Relaxed crystal structures

Fe2Ga2Ge3 (I4/mmm), relaxed in r2SCAN:
{"group": "I4/mmm", "cell": {"a": 3.036, "c": 22.879}, "sites": [["Fe", "4e", 0, 0, 0.1539], ["Ga", "4e", 0, 0, 0.2861], ["Ge", "2a", 0, 0, 0], ["Ge", "4e", 0, 0, 0.4069]]}

Fe2Ga2Ge3 (P-4m2), relaxed in r2SCAN:
{"group": "P-4m2", "cell": {"a": 3.974, "c": 87.018}, "sites": [["Fe", "1a", 0, 0, 0], ["Fe", "1b", 0.5, 0.5, 0], ["Fe", "2g", 0, 0.5, 0.018], ["Ga", "2g", 0.5, 0, 0.0179], ["Fe", "2e", 0, 0, 0.0357], ["Fe", "2f", 0.5, 0.5, 0.0357], ["Ga", "2g", 0, 0.5, 0.0536], ["Fe", "2g", 0.5, 0, 0.0535], ["Fe", "2e", 0, 0, 0.0716], ["Fe", "2f", 0.5, 0.5, 0.0716], ["Fe", "2g", 0, 0.5, 0.0896], ["Ga", "2g", 0.5, 0, 0.0895], ["Fe", "2e", 0, 0, 0.1074], ["Fe", "2f", 0.5, 0.5, 0.1073], ["Ga", "2g", 0, 0.5, 0.1243], ["Fe", "2g", 0.5, 0, 0.1254], ["Ga", "2e", 0, 0, 0.1462], ["Ga", "2f", 0.5, 0.5, 0.1472], ["Ga", "2g", 0, 0.5, 0.1706], ["Ga", "2g", 0.5, 0, 0.1769], ["Ga", "2e", 0, 0, 0.1983], ["Ga", "2f", 0.5, 0.5, 0.2003], ["Ga", "2g", 0, 0.5, 0.2205], ["Ge", "2e", 0, 0, 0.2372], ["Ge", "2g", 0.5, 0, 0.2537], ["Ge", "2f", 0.5, 0.5, 0.2702], ["Ge", "2g", 0, 0.5, 0.2866], ["Ge", "2e", 0, 0, 0.3031], ["Ge", "2g", 0.5, 0, 0.3195], ["Ge", "2f", 0.5, 0.5, 0.3359], ["Ge", "2g", 0, 0.5, 0.3523], ["Ge", "2e", 0, 0, 0.3687], ["Ge", "2g", 0.5, 0, 0.3851], ["Ge", "2f", 0.5, 0.5, 0.4015], ["Ge", "2g", 0, 0.5, 0.4179], ["Ge", "2e", 0, 0, 0.4344], ["Ge", "2g", 0.5, 0, 0.4508], ["Ge", "2f", 0.5, 0.5, 0.4672], ["Ge", "2g", 0, 0.5, 0.4836], ["Ge", "1d", 0, 0, 0.5]]}

Fe2Ga2Ge3 (I4/mmm), relaxed in r2SCAN:
{"group": "I4/mmm", "cell": {"a": 8.72, "c": 8.776}, "sites": [["Fe", "4e", 0, 0, 0.359], ["Fe", "8i", 0.3577, 0, 0], ["Ga", "4d", 0, 0.5, 0.25], ["Ga", "8j", 0.2483, 0.5, 0], ["Ge", "2a", 0, 0, 0], ["Ge", "16m", 0.1756, 0.1756, 0.1595]]}

Fe2Ga2Ge3 (P-4m2), relaxed in r2SCAN:
{"group": "P-4m2", "cell": {"a": 3.936, "c": 88.692}, "sites": [["Fe", "1a", 0, 0, 0], ["Fe", "1b", 0.5, 0.5, 0], ["Fe", "2g", 0, 0.5, 0.0177], ["Ga", "2g", 0.5, 0, 0.0178], ["Fe", "2e", 0, 0, 0.0357], ["Fe", "2f", 0.5, 0.5, 0.0357], ["Ga", "2g", 0, 0.5, 0.0536], ["Fe", "2g", 0.5, 0, 0.0538], ["Fe", "2e", 0, 0, 0.0714], ["Fe", "2f", 0.5, 0.5, 0.0714], ["Fe", "2g", 0, 0.5, 0.0891], ["Ga", "2g", 0.5, 0, 0.0891], ["Fe", "2e", 0, 0, 0.1081], ["Fe", "2f", 0.5, 0.5, 0.1072], ["Ga", "2g", 0, 0.5, 0.1265], ["Ga", "2g", 0.5, 0, 0.1274], ["Fe", "2e", 0, 0, 0.1438], ["Ga", "2g", 0, 0.5, 0.161], ["Ga", "2g", 0.5, 0, 0.1606], ["Ga", "2e", 0, 0, 0.191], ["Ga", "2f", 0.5, 0.5, 0.1836], ["Ga", "2g", 0, 0.5, 0.2215], ["Ga", "2g", 0.5, 0, 0.2119], ["Ge", "2e", 0, 0, 0.2399], ["Ge", "2g", 0.5, 0, 0.2565], ["Ge", "2f", 0.5, 0.5, 0.2729], ["Ge", "2g", 0, 0.5, 0.2891], ["Ge", "2e", 0, 0, 0.3054], ["Ge", "2g", 0.5, 0, 0.3216], ["Ge", "2f", 0.5, 0.5, 0.3378], ["Ge", "2g", 0, 0.5, 0.3541], ["Ge", "2e", 0, 0, 0.3703], ["Ge", "2g", 0.5, 0, 0.3865], ["Ge", "2f", 0.5, 0.5, 0.4027], ["Ge", "2g", 0, 0.5, 0.4189], ["Ge", "2e", 0, 0, 0.4351], ["Ge", "2g", 0.5, 0, 0.4514], ["Ge", "2f", 0.5, 0.5, 0.4676], ["Ge", "2g", 0, 0.5, 0.4838], ["Ge", "1d", 0, 0, 0.5]]}

Fe2Ga2Ge3 (Amm2), relaxed in r2SCAN:
{"group": "Amm2", "cell": {"a": 3.941, "b": 3.941, "c": 176.078}, "sites": [["Ge", "2a", 0, 0, 0], ["Fe", "2b", 0.5, 0.5, 0.0012], ["Fe", "2a", 0, 0.5, 0.01], ["Fe", "2b", 0.5, 0, 0.0095], ["Ga", "2a", 0, 0, 0.0188], ["Fe", "2b", 0.5, 0.5, 0.0189], ["Fe", "2a", 0, 0.5, 0.028], ["Fe", "2b", 0.5, 0, 0.028], ["Ga", "2a", 0, 0, 0.0371], ["Fe", "2b", 0.5, 0.5, 0.0371], ["Fe", "2a", 0, 0.5, 0.0462], ["Fe", "2b", 0.5, 0, 0.0462], ["Ga", "2a", 0, 0, 0.0553], ["Fe", "2b", 0.5, 0.5, 0.0553], ["Fe", "2a", 0, 0.5, 0.0644], ["Fe", "2b", 0.5, 0, 0.0644], ["Ga", "2a", 0, 0, 0.0735], ["Fe", "2b", 0.5, 0.5, 0.0735], ["Fe", "2a", 0, 0.5, 0.0826], ["Fe", "2b", 0.5, 0, 0.0826], ["Ga", "2a", 0, 0, 0.0917], ["Fe", "2b", 0.5, 0.5, 0.0917], ["Fe", "2a", 0, 0.5, 0.1008], ["Fe", "2b", 0.5, 0, 0.1008], ["Ga", "2a", 0, 0, 0.1099], ["Fe", "2b", 0.5, 0.5, 0.1099], ["Fe", "2a", 0, 0.5, 0.119], ["Fe", "2b", 0.5, 0, 0.119], ["Ga", "2a", 0, 0, 0.1279], ["Fe", "2b", 0.5, 0.5, 0.1282], ["Ga", "2a", 0, 0.5, 0.139], ["Ga", "2b", 0.5, 0, 0.1391], ["Ga", "2a", 0, 0, 0.151], ["Ga", "2b", 0.5, 0.5, 0.1536], ["Ga", "2a", 0, 0.5, 0.1648], ["Ga", "2b", 0.5, 0, 0.1661], ["Ga", "2a", 0, 0, 0.1775], ["Ga", "2b", 0.5, 0.5, 0.1798], ["Ga", "2a", 0, 0.5, 0.1911], ["Ga", "2b", 0.5, 0, 0.1926], ["Ga", "2a", 0, 0, 0.2041], ["Ga", "2b", 0.5, 0.5, 0.2063], ["Ga", "2a", 0, 0.5, 0.2172], ["Ga", "2b", 0.5, 0, 0.2185], ["Ga", "2a", 0, 0, 0.2285], ["Ge", "2a", 0, 0.5, 0.2369], ["Ge", "2b", 0.5, 0.5, 0.2451], ["Ge", "2b", 0.5, 0, 0.2533], ["Ge", "2a", 0, 0, 0.2615], ["Ge", "2a", 0, 0.5, 0.2697], ["Ge", "2b", 0.5, 0.5, 0.2778], ["Ge", "2b", 0.5, 0, 0.286], ["Ge", "2a", 0, 0, 0.2942], ["Ge", "2a", 0, 0.5, 0.3023], ["Ge", "2b", 0.5, 0.5, 0.3105], ["Ge", "2b", 0.5, 0, 0.3186], ["Ge", "2a", 0, 0, 0.3268], ["Ge", "2a", 0, 0.5, 0.335], ["Ge", "2b", 0.5, 0.5, 0.3431], ["Ge", "2b", 0.5, 0, 0.3513], ["Ge", "2a", 0, 0, 0.3594], ["Ge", "2a", 0, 0.5, 0.3676], ["Ge", "2b", 0.5, 0.5, 0.3757], ["Ge", "2b", 0.5, 0, 0.3839], ["Ge", "2a", 0, 0, 0.3921], ["Ge", "2a", 0, 0.5, 0.4002], ["Ge", "2b", 0.5, 0.5, 0.4084], ["Ge", "2b", 0.5, 0, 0.4165], ["Ge", "2a", 0, 0, 0.4247], ["Ge", "2a", 0, 0.5, 0.4328], ["Ge", "2b", 0.5, 0.5, 0.441], ["Ge", "2b", 0.5, 0, 0.4492], ["Ge", "2a", 0, 0, 0.4573], ["Ge", "2a", 0, 0.5, 0.4655], ["Ge", "2b", 0.5, 0.5, 0.4737], ["Ge", "2b", 0.5, 0, 0.4819], ["Ge", "2a", 0, 0, 0.4905]]}

Fe2Ga2Ge3 (C222), relaxed in r2SCAN:
{"group": "C222", "cell": {"a": 5.558, "b": 5.638, "c": 87.754}, "sites": [["Fe", "2a", 0, 0, 0], ["Fe", "2b", 0, 0.5, 0], ["Fe", "4i", 0, 0, 0.036], ["Fe", "4i", 0, 0, 0.0723], ["Fe", "4i", 0, 0, 0.1085], ["Fe", "4j", 0, 0.5, 0.036], ["Fe", "4j", 0, 0.5, 0.0723], ["Fe", "4j", 0, 0.5, 0.1087], ["Fe", "4k", 0.25, 0.25, 0.0179], ["Fe", "4k", 0.25, 0.25, 0.0542], ["Fe", "4k", 0.25, 0.25, 0.0904], ["Fe", "4k", 0.25, 0.25, 0.127], ["Ga", "4i", 0, 0, 0.148], ["Ga", "4i", 0, 0, 0.2019], ["Ga", "4j", 0, 0.5, 0.1478], ["Ga", "4j", 0, 0.5, 0.2006], ["Ga", "4k", 0.25, 0.25, 0.7782], ["Ga", "4k", 0.25, 0.25, 0.8735], ["Ga", "4k", 0.25, 0.25, 0.9095], ["Ga", "4k", 0.25, 0.25, 0.9459], ["Ga", "4k", 0.25, 0.25, 0.9826], ["Ga", "8l", 0.0033, 0.2437, 0.1746], ["Ge", "2c", 0.5, 0, 0.5], ["Ge", "4i", 0, 0, 0.2714], ["Ge", "4i", 0, 0, 0.3367], ["Ge", "4i", 0, 0, 0.402], ["Ge", "4i", 0, 0, 0.4673], ["Ge", "4j", 0, 0.5, 0.2386], ["Ge", "4j", 0, 0.5, 0.3041], ["Ge", "4j", 0, 0.5, 0.3694], ["Ge", "4j", 0, 0.5, 0.4347], ["Ge", "4k", 0.25, 0.25, 0.255], ["Ge", "4k", 0.25, 0.25, 0.3204], ["Ge", "4k", 0.25, 0.25, 0.3857], ["Ge", "4k", 0.25, 0.25, 0.451], ["Ge", "4k", 0.25, 0.25, 0.5163], ["Ge", "4k", 0.25, 0.25, 0.5816], ["Ge", "4k", 0.25, 0.25, 0.6469], ["Ge", "4k", 0.25, 0.25, 0.7123]]}

Fe2Ga2Ge3 (C2/m), relaxed in r2SCAN:
{"group": "C2/m", "cell": {"a": 3.947, "b": 160.461, "c": 3.946, "beta": 89.48}, "sites": [["Fe", "2a", 0, 0, 0], ["Fe", "2d", 0.5, 0, 0.5], ["Ga", "4h", 0, 0.01, 0.5], ["Fe", "4g", 0.5, 0.0099, 0], ["Fe", "4g", 0, 0.0199, 0], ["Fe", "4h", 0.5, 0.0199, 0.5], ["Ga", "4h", 0, 0.0299, 0.5], ["Fe", "4g", 0.5, 0.0299, 0], ["Fe", "4g", 0, 0.0399, 0], ["Fe", "4h", 0.5, 0.0399, 0.5], ["Ga", "4h", 0, 0.0499, 0.5], ["Fe", "4g", 0.5, 0.0497, 0], ["Fe", "4g", 0, 0.0599, 0], ["Fe", "4h", 0.5, 0.06, 0.5], ["Ga", "4h", 0, 0.0707, 0.5], ["Ga", "4g", 0.5, 0.0702, 0], ["Ga", "8j", 0.2613, 0.085, 0.7553], ["Ga", "4h", 0, 0.0993, 0.5], ["Ga", "4g", 0.5, 0.1, 0], ["Ga", "4g", 0, 0.1109, 0], ["Ge", "4h", 0, 0.1201, 0.5], ["Ge", "4h", 0.5, 0.1291, 0.5], ["Ge", "4g", 0.5, 0.1381, 0], ["Ge", "4g", 0, 0.1471, 0], ["Ge", "4h", 0, 0.156, 0.5], ["Ge", "4h", 0.5, 0.165, 0.5], ["Ge", "4g", 0.5, 0.1739, 0], ["Ge", "4g", 0, 0.1829, 0], ["Ge", "4h", 0, 0.1918, 0.5], ["Ge", "4h", 0.5, 0.2008, 0.5], ["Ge", "4g", 0.5, 0.2097, 0], ["Ge", "4g", 0, 0.2187, 0], ["Ge", "4h", 0, 0.2276, 0.5], ["Ge", "4h", 0.5, 0.2366, 0.5], ["Ge", "4g", 0.5, 0.2455, 0]]}

Fe2Ga2Ge3 (Pnma), relaxed in r2SCAN:
{"group": "Pnma", "cell": {"a": 5.48, "b": 4.01, "c": 19.844}, "sites": [["Fe", "4c", 0.0029, 0.25, 0.1512], ["Fe", "4c", 0.4925, 0.25, 0.5523], ["Ga", "4c", 0.2192, 0.25, 0.4489], ["Ga", "4c", 0.2503, 0.25, 0.2505], ["Ge", "4c", 0.2319, 0.25, 0.6552], ["Ge", "4c", 0.2676, 0.25, 0.0487], ["Ge", "4c", 0.2668, 0.25, 0.8486]]}
